Relaxed structures from a DFT study of the intrinsic stacking fault on (111) in a random fcc Al0.917Ge0.083 alloy

They can include metastable forms and reference structures, such as a clean host or a free molecule. Learned potentials proposed many of the starting structures, and made any amorphous part.

The alloy (Al66Ge6), relaxed in r2SCAN:
72
Lattice="8.5025 -4.9089 0 0 9.8178 0 -1.4171 0.8182 13.9869" pbc="T T T"
Al 5.658 -3.263 1.133
Al -0.004 1.634 1.148
Al 2.825 1.658 1.125
Al 5.673 1.652 1.141
Al 1.408 4.088 1.14
Al 4.247 4.116 1.141
Al 7.078 4.106 1.147
Al -0.016 6.538 1.144
Ge 4.185 -0.8 1.172
Al 7.075 -0.818 1.155
Al 2.817 6.535 1.151
Al 1.385 8.996 1.156
Al 4.259 2.434 3.449
Al 7.084 -2.457 3.478
Al 2.81 0.01 3.497
Al 5.682 0.003 3.489
Al 1.402 2.437 3.465
Al 7.089 2.447 3.48
Al 0.009 4.9 3.486
Al 2.824 4.886 3.472
Al 5.663 4.879 3.483
Al 1.397 7.364 3.485
Al -0.022 9.811 3.485
Ge 4.254 7.318 3.599
Al 5.69 -1.631 5.842
Al 1.396 0.8 5.796
Al 4.254 0.78 5.779
Al 7.102 0.812 5.789
Ge 2.856 3.245 5.79
Al -0.002 3.271 5.789
Al 5.683 3.273 5.775
Al 1.42 5.74 5.8
Al 4.259 5.718 5.84
Al 7.074 5.73 5.798
Al -0.012 8.177 5.804
Al 2.814 8.185 5.831
Al 5.675 -3.273 8.134
Al 4.251 -0.838 8.124
Al 7.116 -0.832 8.127
Al 0.002 1.635 8.101
Al 2.829 1.619 8.113
Ge 5.659 1.649 8.118
Al 1.425 4.1 8.12
Al 4.249 4.109 8.148
Al 7.089 4.107 8.122
Al 0.016 6.548 8.126
Al 2.836 6.543 8.131
Al 1.411 9.001 8.126
Al 4.261 -2.456 10.443
Al 7.086 -2.458 10.443
Al 2.841 -0.022 10.415
Al 5.69 -0.012 10.432
Ge 1.431 2.445 10.417
Al 4.268 2.484 10.432
Al -0.004 4.925 10.436
Al 5.678 4.912 10.444
Al 1.422 7.361 10.441
Al -0.002 9.806 10.443
Al 7.1 2.462 10.459
Al 2.845 4.93 10.45
Ge 4.258 0.859 12.689
Al 7.095 -4.074 12.777
Al 5.669 -1.631 12.783
Al 1.412 0.815 12.788
Al 7.1 0.823 12.786
Al -0.004 3.282 12.78
Al 2.839 3.298 12.79
Al 5.692 3.305 12.784
Al 1.418 5.72 12.771
Al 4.264 5.735 12.78
Al 0.011 8.184 12.785
Al 2.83 8.174 12.771

The alloy (Al66Ge6), relaxed in r2SCAN:
72
Lattice="8.5025 -4.9089 0 0 9.8178 0 0 -1.6363 13.985" pbc="T T T"
Al 7.111 -4.12 1.113
Al 2.817 -1.642 1.118
Al 1.422 0.822 1.123
Al 4.259 0.808 1.126
Al 7.072 0.81 1.113
Al 0.011 3.272 1.113
Al 2.836 3.275 1.136
Al 5.669 3.257 1.109
Al 8.497 3.274 1.124
Al 1.407 5.731 1.116
Al 4.227 5.701 1.108
Ge 5.672 -1.721 1.165
Al 4.226 -2.45 3.494
Al 7.125 -2.461 3.481
Al 0.026 -0.007 3.475
Al 2.846 -0.013 3.457
Al 5.676 -0.008 3.471
Al 1.448 2.441 3.482
Al 4.259 2.449 3.472
Al 7.079 2.442 3.471
Al 0 4.895 3.458
Al 2.814 4.914 3.473
Ge 5.683 4.931 3.513
Al 1.4 7.352 3.472
Al 7.113 -4.087 5.84
Al 2.809 -1.655 5.808
Al 5.676 -1.676 5.784
Al 1.428 0.815 5.808
Ge 4.272 0.78 5.849
Al 7.108 0.827 5.786
Al 0.031 3.263 5.796
Al 2.848 3.283 5.814
Al 5.676 3.278 5.829
Al 8.499 3.278 5.811
Al 1.406 5.723 5.812
Al 4.236 5.73 5.833
Al 5.666 -3.288 8.125
Al 1.416 -0.816 8.112
Al 4.242 -0.833 8.13
Ge 7.077 -0.808 8.086
Al 0.025 1.624 8.131
Al 2.83 1.648 8.14
Al 5.657 1.661 8.147
Al 1.429 4.098 8.127
Al 4.249 4.095 8.134
Al 7.087 4.094 8.138
Al 0.004 6.563 8.128
Al 2.825 6.553 8.128
Al 4.251 -2.472 10.416
Al 7.095 -2.463 10.43
Al 5.671 0.029 10.43
Al 1.398 2.478 10.45
Al 8.493 -4.91 10.457
Ge 2.831 -0.005 10.482
Al 8.498 0.008 10.463
Al 4.251 2.483 10.463
Al 7.083 2.456 10.455
Al 2.828 4.915 10.455
Al 5.667 4.912 10.452
Al 1.409 7.354 10.454
Ge 5.637 -1.56 12.654
Al 7.084 -4.085 12.757
Al 2.817 -1.651 12.795
Al 8.496 -1.629 12.772
Al 1.409 0.829 12.786
Al 4.241 0.867 12.784
Al 7.101 0.856 12.771
Al 2.816 3.279 12.764
Al 5.67 3.29 12.778
Al 1.404 5.727 12.766
Al 4.237 5.72 12.764
Al 0.011 8.195 12.765

The alloy (Al66Ge6), relaxed in r2SCAN:
72
Lattice="8.5025 -4.9089 0 0 9.8178 0 1.4171 0.8182 13.9859" pbc="T T T"
Ge 5.662 -1.645 1.067
Al 8.496 -1.642 1.112
Al 1.418 0.815 1.115
Al 4.233 0.838 1.122
Al 7.093 0.838 1.119
Al 2.813 3.269 1.113
Al 5.666 3.273 1.115
Al 8.519 3.272 1.107
Al 1.408 5.72 1.11
Al 4.232 5.696 1.094
Al 7.1 5.702 1.103
Al 2.834 8.173 1.112
Al 8.514 -3.28 3.449
Al 5.667 1.609 3.434
Al 8.5 1.627 3.45
Al 1.402 4.087 3.446
Al 4.229 4.058 3.434
Al 7.107 4.056 3.436
Al 2.822 6.535 3.445
Al 1.429 8.994 3.446
Al 4.255 -0.835 3.459
Al 7.078 -0.835 3.461
Al 2.835 1.63 3.453
Ge 5.669 6.467 3.484
Al 5.664 -1.641 5.819
Al 8.504 -1.634 5.805
Al 1.428 0.822 5.805
Al 4.25 0.81 5.796
Al 7.087 0.803 5.788
Al 2.829 3.274 5.794
Ge 5.703 3.283 5.818
Al 8.533 3.281 5.787
Al 1.415 5.719 5.794
Al 4.235 5.726 5.829
Al 7.115 5.735 5.826
Al 2.84 8.171 5.8
Al 8.512 -3.264 8.144
Al 4.252 -0.811 8.141
Al 7.085 -0.831 8.136
Al 2.84 1.643 8.116
Al 5.662 1.631 8.133
Ge 8.499 1.659 8.147
Al 1.432 4.082 8.141
Al 4.245 4.107 8.148
Al 2.835 6.559 8.143
Al 5.668 6.55 8.136
Al 1.428 9.025 8.14
Al 7.083 4.125 8.164
Al 5.674 -0.019 10.425
Al 8.504 -0.004 10.446
Al 7.089 -2.447 10.453
Al 2.83 -0.011 10.455
Ge 4.265 2.444 10.476
Al 1.416 2.454 10.452
Al 7.093 2.489 10.45
Al 2.813 4.93 10.453
Al 5.67 4.937 10.463
Al 8.508 4.918 10.458
Al 1.413 7.372 10.482
Al 4.247 7.365 10.452
Ge 7.059 0.889 12.726
Al 5.655 -1.652 12.752
Al 8.511 -1.646 12.751
Al 1.429 0.827 12.778
Al 4.24 0.804 12.8
Al 2.823 3.278 12.792
Al 5.66 3.32 12.801
Al 8.514 3.309 12.785
Al 1.408 5.727 12.785
Al 4.235 5.727 12.776
Al 7.09 5.742 12.777
Al 2.832 8.176 12.778

The alloy (Al66Ge6), relaxed in r2SCAN:
72
Lattice="8.5025 -4.9089 0 0 9.8178 0 -1.4171 0.8182 13.9931" pbc="T T T"
Ge 5.655 -1.637 1.132
Al 1.408 0.812 1.115
Al 4.235 0.839 1.127
Al 7.093 0.836 1.118
Al -0.006 3.27 1.12
Al 2.819 3.271 1.118
Al 5.669 3.274 1.114
Al 1.417 5.724 1.121
Al 4.235 5.706 1.094
Al 7.097 5.699 1.103
Al 0.01 8.182 1.121
Al 2.831 8.181 1.125
Al -0.01 1.626 3.432
Al 2.802 1.624 3.407
Al 5.678 1.608 3.414
Al 7.083 4.047 3.442
Al 1.412 4.09 3.434
Al 4.234 4.076 3.412
Al 0.008 6.536 3.433
Ge 5.665 6.498 3.445
Al 2.822 6.553 3.436
Al 1.398 8.995 3.441
Al 4.228 -0.804 3.464
Al 7.098 -0.815 3.462
Ge 4.197 2.465 5.686
Al 7.077 -2.466 5.798
Al 2.818 -0.004 5.775
Al 5.674 -0.018 5.779
Al 7.08 2.436 5.777
Al 1.381 2.457 5.769
Al -0.001 4.916 5.781
Al 2.824 4.936 5.766
Al 5.662 4.892 5.795
Al 1.411 7.373 5.776
Al 4.243 7.36 5.794
Al -0.016 9.819 5.768
Al 1.416 -0.808 8.13
Al 4.263 -0.819 8.117
Al 7.126 -0.85 8.143
Al 0.008 1.626 8.125
Al 2.849 1.645 8.104
Al 1.436 4.089 8.117
Al 4.24 4.098 8.13
Al 7.087 4.093 8.129
Al 5.669 6.543 8.135
Al 0.034 6.552 8.133
Al 2.843 6.562 8.133
Ge 5.736 1.615 8.211
Al 2.844 -0.012 10.428
Al 7.086 -2.465 10.474
Al 4.261 -2.444 10.468
Al 5.692 -0.022 10.466
Ge 1.434 2.457 10.519
Al 4.257 2.489 10.457
Al 7.102 2.461 10.5
Al 0.007 4.92 10.472
Al 2.846 4.944 10.47
Al 5.674 4.912 10.463
Al 1.423 7.371 10.467
Al 0.003 9.804 10.468
Ge 4.228 0.882 12.712
Al 7.098 -4.085 12.783
Al 5.675 -1.645 12.777
Al 1.411 0.806 12.809
Al 7.087 0.818 12.79
Al -0.011 3.279 12.808
Al 2.828 3.32 12.813
Al 5.686 3.306 12.789
Al 1.408 5.729 12.784
Al 4.259 5.742 12.782
Al 0.009 8.182 12.798
Al 2.829 8.175 12.764

The alloy (Al66Ge6), relaxed in r2SCAN:
72
Lattice="8.5025 -4.9089 0 0 9.8178 0 0 -1.6363 13.9871" pbc="T T T"
Al 7.1 -4.106 1.112
Al 2.833 -1.638 1.13
Ge 5.67 -1.632 1.118
Al 1.413 0.817 1.13
Al 4.238 0.84 1.133
Al 7.1 0.84 1.129
Al 0.002 3.277 1.128
Al 2.828 3.27 1.127
Al 5.675 3.278 1.124
Al 1.421 5.725 1.122
Al 4.244 5.706 1.116
Al 0.011 8.182 1.125
Al 2.82 1.624 3.429
Al 5.68 1.613 3.425
Al 1.432 4.08 3.448
Al 4.246 4.069 3.429
Al 7.091 4.062 3.446
Al 0.012 6.536 3.437
Ge 5.673 -3.305 3.519
Al 1.409 -0.823 3.451
Al 4.235 -0.807 3.464
Al 7.102 -0.812 3.46
Al 0.005 1.635 3.451
Al 2.826 6.544 3.453
Al 5.666 -0.044 5.746
Ge 4.264 2.416 5.74
Al 7.108 2.458 5.742
Al 0.022 4.899 5.745
Al 8.494 -4.9 5.761
Al 4.229 -2.459 5.793
Al 7.097 -2.446 5.797
Al 2.81 -0.026 5.767
Al 1.413 2.451 5.765
Al 2.843 4.908 5.76
Al 5.676 4.896 5.792
Al 1.407 7.354 5.766
Ge 7.083 0.833 8.047
Al 7.084 -4.082 8.107
Al 2.816 -1.653 8.094
Al 5.642 -1.646 8.116
Al 1.417 0.826 8.089
Al 4.233 0.801 8.106
Al 0.004 3.274 8.102
Al 2.838 3.255 8.12
Al 5.68 3.286 8.121
Al 1.422 5.711 8.104
Al 4.245 5.701 8.1
Al 0.013 8.207 8.107
Al 4.232 -2.475 10.437
Al 7.086 -2.436 10.433
Al 5.681 0.029 10.438
Al 0 0.017 10.459
Ge 2.831 -0.014 10.509
Al 8.501 -0.005 10.471
Al 1.418 2.457 10.458
Al 4.274 2.469 10.455
Al 7.095 2.48 10.469
Al 2.83 4.896 10.46
Al 5.671 4.935 10.459
Al 1.402 7.339 10.452
Al 7.089 -4.08 12.779
Al 2.817 -1.655 12.816
Ge 5.644 -1.557 12.755
Al 1.407 0.829 12.814
Al 4.25 0.871 12.818
Al 7.106 0.864 12.792
Al 0 3.277 12.794
Al 2.83 3.274 12.796
Al 5.679 3.301 12.796
Al 1.416 5.719 12.8
Al 4.236 5.718 12.774
Al 0.012 8.198 12.796

The alloy (Al66Ge6), relaxed in r2SCAN:
72
Lattice="8.5025 -4.9089 0 0 9.8178 0 1.4171 0.8182 13.9902" pbc="T T T"
Al 8.511 -1.636 1.138
Al 1.416 0.821 1.133
Al 4.242 0.843 1.14
Al 7.11 0.843 1.149
Al 2.828 3.274 1.132
Al 5.666 3.272 1.125
Al 8.516 3.271 1.137
Al 1.428 5.732 1.133
Al 4.243 5.703 1.126
Al 7.098 5.7 1.125
Al 2.84 8.183 1.131
Ge 5.679 -1.652 1.175
Al 8.509 -3.272 3.449
Al 2.82 1.627 3.434
Al 5.678 1.615 3.433
Al 4.246 4.065 3.439
Al 7.086 4.058 3.447
Al 2.831 6.55 3.45
Al 1.408 8.999 3.449
Al 4.234 -0.804 3.471
Al 7.109 -0.813 3.472
Al 8.517 1.628 3.452
Al 1.437 4.084 3.451
Ge 5.673 6.497 3.517
Al 5.671 -0.042 5.749
Al 7.101 -2.45 5.808
Al 2.813 -0.013 5.772
Al 8.525 -0.007 5.757
Ge 4.272 2.424 5.79
Al 1.414 2.453 5.771
Al 7.103 2.457 5.75
Al 2.843 4.923 5.769
Al 5.67 4.9 5.805
Al 8.488 4.913 5.767
Al 1.414 7.364 5.779
Al 4.237 7.369 5.804
Ge 7.072 0.827 8.025
Al 5.665 -1.663 8.097
Al 8.508 -1.651 8.092
Al 1.404 0.817 8.07
Al 4.238 0.8 8.098
Al 2.819 3.293 8.095
Al 5.652 3.284 8.124
Al 8.504 3.289 8.086
Al 1.43 5.745 8.089
Al 4.244 5.725 8.099
Al 7.08 5.717 8.102
Al 2.832 8.189 8.101
Al 8.481 -3.29 10.429
Al 4.279 -0.81 10.432
Al 7.088 -0.818 10.421
Ge 2.789 1.65 10.41
Al 5.66 1.638 10.436
Al 8.503 1.65 10.419
Al 1.388 4.13 10.429
Al 4.229 4.11 10.44
Al 7.077 4.072 10.432
Al 5.662 6.532 10.431
Al 2.84 6.565 10.435
Al 1.413 8.998 10.431
Al 5.681 -1.641 12.769
Al 8.513 -1.649 12.766
Al 1.421 0.819 12.8
Al 4.259 0.822 12.799
Ge 7.117 0.845 12.792
Al 2.825 3.287 12.797
Al 5.645 3.293 12.777
Al 8.51 3.301 12.786
Al 1.429 5.744 12.789
Al 4.247 5.744 12.791
Al 7.08 5.735 12.783
Al 2.843 8.201 12.782

The alloy (Al66Ge6), relaxed in r2SCAN:
72
Lattice="8.5027 -4.909 0 0 9.818 0 -1.4171 0.8182 13.9853" pbc="T T T"
Al 7.083 -0.818 1.131
Al 0.005 1.624 1.141
Al 2.848 1.648 1.149
Al 1.411 4.088 1.144
Al 4.253 4.096 1.143
Ge 1.489 8.955 1.102
Al 4.286 -0.81 1.159
Al 5.67 1.647 1.151
Al 7.1 4.098 1.154
Al -0.005 6.535 1.154
Al 2.846 6.509 1.154
Al 5.681 6.537 1.158
Al 7.049 -2.421 3.468
Al 2.847 0.009 3.488
Al 5.672 0.019 3.488
Al 1.439 2.462 3.457
Al 4.258 2.465 3.486
Al 7.083 2.464 3.48
Al -0.006 4.921 3.466
Al 2.817 4.906 3.487
Al 5.628 4.915 3.481
Al 1.413 7.368 3.495
Al 4.236 7.371 3.474
Ge -0.051 0.065 3.598
Al 2.832 -1.634 5.8
Al 5.644 -1.622 5.789
Al 1.433 0.809 5.837
Al 4.249 0.827 5.797
Al 7.075 0.846 5.802
Ge 0.006 3.273 5.77
Al 2.846 3.276 5.798
Al 5.664 3.281 5.789
Al 1.423 5.735 5.795
Al 4.251 5.73 5.798
Al 7.059 5.74 5.822
Al 0.003 8.169 5.822
Al 5.653 -3.25 8.105
Al 1.432 -0.824 8.127
Al 4.248 -0.814 8.118
Al 7.077 -0.809 8.112
Al 0.017 1.637 8.122
Al 2.832 1.648 8.124
Al 5.656 1.63 8.126
Al 1.416 4.093 8.14
Al 4.234 4.097 8.124
Al -0.002 6.517 8.121
Al 2.831 6.546 8.115
Ge 7.081 4.103 8.166
Ge 7.108 -2.491 10.403
Al 2.839 0.015 10.419
Al 5.652 -0.007 10.438
Al 1.446 2.467 10.445
Al 4.26 2.462 10.44
Al -0.003 4.898 10.444
Al 2.831 4.915 10.441
Al 1.4 7.342 10.412
Al 4.243 7.36 10.423
Al 7.078 2.423 10.456
Al 5.65 4.894 10.466
Al 0.031 9.792 10.468
Ge 2.808 8.18 12.74
Al 5.67 -1.646 12.781
Al 1.426 0.842 12.758
Al 4.257 0.838 12.779
Al 7.082 0.784 12.77
Al 0.006 3.255 12.796
Al 2.853 3.282 12.78
Al 5.68 3.265 12.794
Al 1.41 5.701 12.777
Al 4.265 5.727 12.782
Al 7.089 5.716 12.781
Al -0.014 8.144 12.771

The alloy (Al66Ge6), relaxed in r2SCAN:
72
Lattice="8.5027 -4.909 0 0 9.818 0 0 -1.6363 13.9872" pbc="T T T"
Al 7.066 -4.074 1.124
Ge 2.852 -1.57 1.093
Al 5.686 -1.627 1.114
Al 1.403 0.837 1.14
Al 4.271 0.844 1.109
Al 7.1 0.828 1.122
Al 0.007 3.279 1.126
Al 2.838 3.275 1.117
Al 5.659 3.287 1.119
Al 8.486 3.277 1.124
Al 1.422 5.736 1.11
Al 4.248 5.741 1.132
Al 8.478 -4.9 3.463
Al 4.26 -2.455 3.481
Al 7.091 -2.459 3.481
Al 2.84 0.003 3.465
Al 5.661 -0.009 3.468
Al 8.491 -0.01 3.466
Al 1.411 2.463 3.472
Al 4.232 2.455 3.475
Al 7.046 2.45 3.468
Al 2.829 4.911 3.47
Al 5.655 4.902 3.472
Ge 1.378 7.378 3.564
Al 7.062 -4.09 5.802
Al 2.85 -1.653 5.838
Al 5.668 -1.642 5.812
Al 8.491 -1.625 5.816
Ge 1.418 0.802 5.836
Al 4.263 0.814 5.809
Al 7.071 0.809 5.793
Al 2.837 3.27 5.81
Al 5.661 3.266 5.809
Al 8.469 3.273 5.82
Al 1.417 5.703 5.821
Al 4.248 5.718 5.81
Al 5.669 -3.275 8.122
Al 8.491 -3.275 8.133
Al 1.435 -0.823 8.139
Al 4.253 -0.812 8.127
Al 7.075 -0.83 8.127
Al 5.652 1.641 8.131
Ge 8.497 1.651 8.134
Al 1.414 4.057 8.126
Al 4.248 4.085 8.118
Al 7.071 4.102 8.105
Al 2.852 6.536 8.128
Al 2.834 1.634 8.152
Al 4.259 -2.435 10.421
Al 5.678 0.008 10.448
Al 2.818 4.893 10.41
Al 5.672 4.898 10.412
Al 7.073 -2.451 10.452
Ge 0.012 -0.033 10.462
Al 2.861 0.009 10.456
Al 8.5 -0.017 10.464
Al 7.078 2.442 10.478
Al 1.42 2.455 10.463
Al 4.254 2.466 10.454
Al 1.449 7.342 10.473
Ge 4.289 5.702 12.653
Al 7.111 -4.094 12.781
Al 2.837 -1.611 12.756
Al 5.678 -1.619 12.768
Al 1.439 0.822 12.787
Al 4.268 0.834 12.768
Al 7.09 0.811 12.773
Al 0.003 3.26 12.767
Al 2.837 3.273 12.775
Al 5.697 3.263 12.769
Al 1.408 5.717 12.763
Al 0.014 8.165 12.804

The alloy (Al66Ge6), relaxed in r2SCAN:
72
Lattice="8.5027 -4.909 0 0 9.818 0 1.4171 0.8182 13.9905" pbc="T T T"
Al 5.694 -1.641 1.116
Al 8.505 -1.631 1.111
Al 1.4 0.838 1.103
Al 4.247 0.814 1.112
Al 7.076 0.811 1.109
Al 2.832 3.275 1.11
Al 5.663 3.26 1.106
Al 8.468 3.264 1.094
Al 1.413 5.72 1.105
Al 4.268 5.703 1.117
Al 7.087 5.729 1.118
Ge 2.843 8.165 1.067
Al 7.073 -0.806 3.442
Al 2.827 1.631 3.434
Al 8.482 1.635 3.444
Al 1.409 4.106 3.436
Al 4.249 4.088 3.433
Al 7.058 4.099 3.447
Al 5.664 6.554 3.449
Ge 1.378 8.986 3.441
Al 8.497 -3.242 3.456
Al 4.249 -0.831 3.463
Al 5.648 1.639 3.451
Al 2.84 6.53 3.467
Al 5.683 -1.638 5.802
Al 8.497 -1.608 5.793
Al 1.42 0.827 5.797
Al 4.231 0.798 5.801
Al 7.066 0.823 5.798
Ge 2.845 3.319 5.823
Al 5.672 3.275 5.802
Al 8.49 3.28 5.814
Al 4.277 5.737 5.804
Al 7.106 5.725 5.801
Al 1.398 5.772 5.804
Al 2.833 8.18 5.812
Al 8.501 -3.253 8.109
Al 4.276 -0.829 8.136
Al 7.09 -0.813 8.134
Al 2.856 1.639 8.135
Al 5.663 1.642 8.132
Al 8.481 1.634 8.144
Al 1.408 4.114 8.139
Al 7.071 4.098 8.147
Al 2.844 6.533 8.141
Al 5.68 6.545 8.131
Al 4.259 4.101 8.163
Ge 1.416 9.016 8.208
Al 7.093 -2.461 10.428
Al 5.671 0.015 10.429
Ge 1.433 2.421 10.443
Al 4.24 7.352 10.425
Al 2.869 -0.024 10.484
Al 8.486 -0.001 10.464
Al 4.273 2.467 10.461
Al 7.087 2.458 10.454
Al 2.837 4.911 10.462
Al 5.672 4.924 10.466
Al 8.492 4.895 10.483
Al 1.412 7.34 10.476
Ge 5.708 -1.665 12.716
Al 8.528 -1.645 12.795
Al 1.431 0.799 12.8
Al 4.247 0.84 12.762
Al 7.083 0.823 12.784
Al 2.85 3.28 12.799
Al 5.674 3.28 12.784
Al 8.502 3.256 12.781
Al 1.413 5.707 12.782
Al 4.247 5.722 12.784
Al 7.114 5.71 12.786
Al 2.818 8.164 12.761

The alloy (Al66Ge6), relaxed in r2SCAN:
72
Lattice="8.5027 -4.909 0 0 9.818 0 -1.4171 0.8182 13.9874" pbc="T T T"
Al 5.69 -1.64 1.129
Al 1.405 0.841 1.113
Al 4.253 0.818 1.115
Al 7.086 0.813 1.124
Al 0.005 3.277 1.118
Al 2.837 3.276 1.116
Al 5.662 3.264 1.121
Al 1.412 5.727 1.117
Al 4.257 5.707 1.134
Al 7.077 5.724 1.121
Al -0.026 8.18 1.116
Ge 2.83 8.182 1.127
Al 7.087 -0.814 3.437
Al 2.859 1.642 3.417
Al 5.676 1.633 3.433
Al -0.045 1.664 3.415
Al 1.413 4.105 3.418
Al 4.231 4.089 3.436
Al 7.035 4.096 3.44
Al -0.004 6.547 3.439
Al 5.638 6.551 3.436
Ge 1.361 -0.757 3.477
Al 4.267 -0.81 3.458
Al 2.823 6.547 3.453
Ge 1.431 2.451 5.723
Al 7.062 -2.467 5.778
Al 2.861 0.006 5.795
Al 5.682 -0.003 5.772
Al 4.28 2.455 5.78
Al 7.09 2.454 5.761
Al -0.003 4.909 5.775
Al 2.82 4.918 5.773
Al 5.641 4.913 5.763
Al 1.401 7.373 5.799
Al 4.227 7.374 5.773
Al -0.031 9.821 5.795
Al 1.439 -0.8 8.116
Al 4.277 -0.826 8.132
Al 7.099 -0.83 8.113
Al 0.024 1.644 8.126
Al 2.858 1.644 8.139
Al 5.68 1.624 8.129
Al 1.41 4.095 8.143
Al 4.223 4.093 8.126
Al -0.004 6.542 8.131
Al 5.651 6.542 8.112
Al 2.827 6.551 8.125
Ge 7.074 4.1 8.186
Al 2.849 0.017 10.44
Al 1.404 7.358 10.435
Al 4.258 7.35 10.44
Ge 7.113 -2.484 10.493
Al 0.04 -0.02 10.487
Al 5.665 -0.008 10.473
Al 7.083 2.43 10.487
Al 1.451 2.463 10.465
Al 4.265 2.458 10.466
Al 0.005 4.911 10.468
Al 2.831 4.921 10.471
Al 5.653 4.891 10.49
Ge 2.86 8.162 12.714
Al 5.689 -1.643 12.803
Al 1.415 0.838 12.768
Al 4.256 0.824 12.779
Al 7.087 0.8 12.785
Al 0.018 3.279 12.804
Al 2.843 3.277 12.782
Al 5.67 3.258 12.796
Al 1.416 5.722 12.782
Al 4.274 5.708 12.787
Al 7.1 5.706 12.808
Al -0.014 8.171 12.773

The alloy (Al66Ge6), relaxed in r2SCAN:
72
Lattice="8.5027 -4.909 0 0 9.818 0 0 -1.6363 13.9934" pbc="T T T"
Al 7.084 -4.091 1.126
Ge 2.842 -1.625 1.108
Al 5.695 -1.632 1.146
Al 1.407 0.843 1.113
Al 4.253 0.821 1.116
Al 7.088 0.817 1.12
Al 0.009 3.285 1.122
Al 2.844 3.277 1.125
Al 5.663 3.264 1.119
Al 8.484 3.274 1.122
Al 1.422 5.731 1.121
Al 4.27 5.703 1.137
Al 8.465 -3.244 3.42
Al 7.089 -0.809 3.45
Al 2.848 1.636 3.424
Al 5.663 1.628 3.436
Al 1.417 4.104 3.426
Al 7.048 4.092 3.444
Al -0.001 6.544 3.444
Al 5.651 -3.272 3.452
Ge 1.373 -0.766 3.521
Al 4.26 -0.817 3.47
Al 4.24 4.083 3.45
Al 2.838 6.535 3.457
Ge 1.406 2.441 5.715
Al 7.071 2.444 5.734
Al 8.47 -4.897 5.776
Al 4.237 -2.458 5.765
Al 7.049 -2.447 5.764
Al 2.84 -0.015 5.806
Al 5.659 -0.001 5.766
Al 8.489 0 5.761
Al 4.262 2.445 5.765
Al 2.844 4.903 5.759
Al 5.663 4.905 5.77
Al 1.424 7.332 5.768
Ge 8.487 3.204 8.023
Al 7.085 -4.078 8.104
Al 8.495 -1.654 8.116
Al 2.829 -1.647 8.117
Al 5.649 -1.635 8.1
Al 1.402 0.81 8.129
Al 4.243 0.824 8.103
Al 7.063 0.792 8.1
Al 2.839 3.26 8.109
Al 5.666 3.273 8.105
Al 1.424 5.676 8.09
Al 4.253 5.725 8.099
Al 4.258 -2.45 10.44
Al 2.849 4.911 10.435
Al 5.686 4.906 10.439
Al 7.068 -2.432 10.468
Al 2.845 0.012 10.459
Al 5.663 0.01 10.458
Al 8.497 0.005 10.452
Ge 0.019 0.052 10.547
Al 7.104 2.45 10.457
Al 1.433 2.487 10.465
Al 4.258 2.469 10.466
Al 1.43 7.35 10.455
Al 7.107 -4.083 12.821
Al 2.833 -1.609 12.769
Al 5.668 -1.622 12.798
Al 1.444 0.84 12.827
Al 4.265 0.832 12.793
Al 7.089 0.807 12.8
Al 0.003 3.276 12.8
Al 2.848 3.277 12.802
Al 5.708 3.253 12.792
Al 1.408 5.718 12.772
Ge 4.294 5.706 12.789
Al 0.019 8.159 12.819

The alloy (Al66Ge6), relaxed in r2SCAN:
72
Lattice="8.5027 -4.909 0 0 9.818 0 1.4171 0.8182 13.9862" pbc="T T T"
Al 8.516 -1.62 1.133
Al 1.409 0.843 1.125
Al 4.259 0.814 1.134
Al 7.096 0.822 1.136
Al 2.837 3.27 1.132
Al 5.661 3.258 1.139
Al 8.482 3.276 1.127
Al 1.425 5.73 1.134
Al 4.266 5.702 1.144
Al 7.086 5.729 1.131
Al 5.705 -1.635 1.152
Ge 2.845 8.183 1.18
Al 8.465 -3.242 3.431
Al 2.852 1.639 3.432
Al 8.507 1.644 3.447
Al 1.419 4.103 3.44
Al 7.049 4.099 3.447
Al 4.272 -0.814 3.48
Al 7.094 -0.804 3.456
Al 5.674 1.635 3.454
Al 4.238 4.085 3.454
Al 2.838 6.533 3.482
Al 5.653 6.549 3.455
Ge 1.369 9.058 3.506
Al 7.08 2.463 5.75
Al 7.06 -2.442 5.769
Al 2.847 -0.015 5.807
Al 5.67 0.005 5.781
Al 8.495 0.029 5.779
Ge 1.419 2.438 5.757
Al 4.263 2.452 5.778
Al 2.836 4.91 5.78
Al 5.658 4.908 5.774
Al 8.469 4.92 5.782
Al 1.42 7.36 5.786
Al 4.243 7.364 5.779
Al 5.664 -1.633 8.096
Al 8.491 -1.622 8.085
Al 1.425 0.82 8.099
Al 4.244 0.821 8.092
Al 7.073 0.824 8.089
Al 2.826 3.271 8.117
Al 5.641 3.276 8.092
Ge 8.484 3.287 8.086
Al 1.417 5.71 8.092
Al 4.239 5.723 8.088
Al 7.057 5.746 8.068
Al 2.845 8.176 8.097
Ge 8.477 -3.298 10.415
Al 4.257 -0.816 10.413
Al 7.095 -0.805 10.403
Al 2.842 1.633 10.437
Al 5.675 1.626 10.432
Al 8.511 1.634 10.438
Al 1.418 4.096 10.439
Al 4.243 4.083 10.427
Al 7.063 4.069 10.445
Al 2.831 6.546 10.428
Al 5.647 6.524 10.407
Al 1.429 8.991 10.444
Ge 5.736 -1.676 12.748
Al 8.542 -1.634 12.798
Al 1.441 0.806 12.798
Al 4.264 0.806 12.773
Al 7.1 0.824 12.787
Al 2.839 3.269 12.78
Al 5.667 3.259 12.787
Al 8.512 3.271 12.782
Al 1.428 5.738 12.786
Al 4.252 5.713 12.783
Al 7.104 5.691 12.796
Al 2.852 8.179 12.772
